Relaxed structures: P63mc PbI2(0001) on P-3m1 CaI2(0001)

1 cell of PbI2(0001) on 1 of CaI2(0001), with [2-1-10] along [11-20]; the film is strained by −2.1% and −2.1% in the plane and +2.3% along its normal. The learned potential PET-MAD placed the film on the substrate, for up to three pairs of terminations. DFT then relaxed up to 6 Å on each side of the interface, with the rest of the substrate held and the rest of the film rigid, and the same atoms of each slab alone.

The interface (3 Ca, 14 I and 4 Pb atoms), relaxed in r2SCAN+rVV10:
21
Lattice="4.4726 0 0 -2.2363 3.8734 0 0 0 60.48" pbc="T T F"
I 2.234 1.289 7.014
Ca 2.233 3.868 8.78
I -0.001 2.583 10.557
I 2.236 1.291 14.021
Ca 0 0 15.8
I 0 2.582 17.579
I 2.236 1.271 21.027
Ca 2.237 3.853 22.793
I 0.001 2.564 24.565
I 2.232 3.839 27.932
Pb -0.003 2.549 29.865
I 2.229 1.258 31.803
I 2.226 3.834 35.153
Pb 2.227 1.252 37.09
I -0.01 2.543 39.025
I 2.225 3.838 42.37
Pb -0.011 2.547 44.307
I 2.225 1.256 46.244
I 2.217 3.829 49.602
Pb 2.224 1.25 51.531
I -0.012 2.542 53.467

The strained slab of P63mc PbI2(0001) alone (8 I and 4 Pb atoms), relaxed in r2SCAN+rVV10:
12
Lattice="4.4726 0 0 -2.2363 3.8734 0 0 0 40.32" pbc="T T F"
I 2.227 3.832 7.393
Pb -0.006 2.539 9.331
I 2.227 1.249 11.263
I 2.226 3.834 14.614
Pb 2.227 1.252 16.551
I -0.01 2.543 18.486
I 2.225 3.838 21.831
Pb -0.011 2.547 23.768
I 2.225 1.256 25.705
I 2.217 3.829 29.063
Pb 2.224 1.25 30.992
I -0.012 2.542 32.928
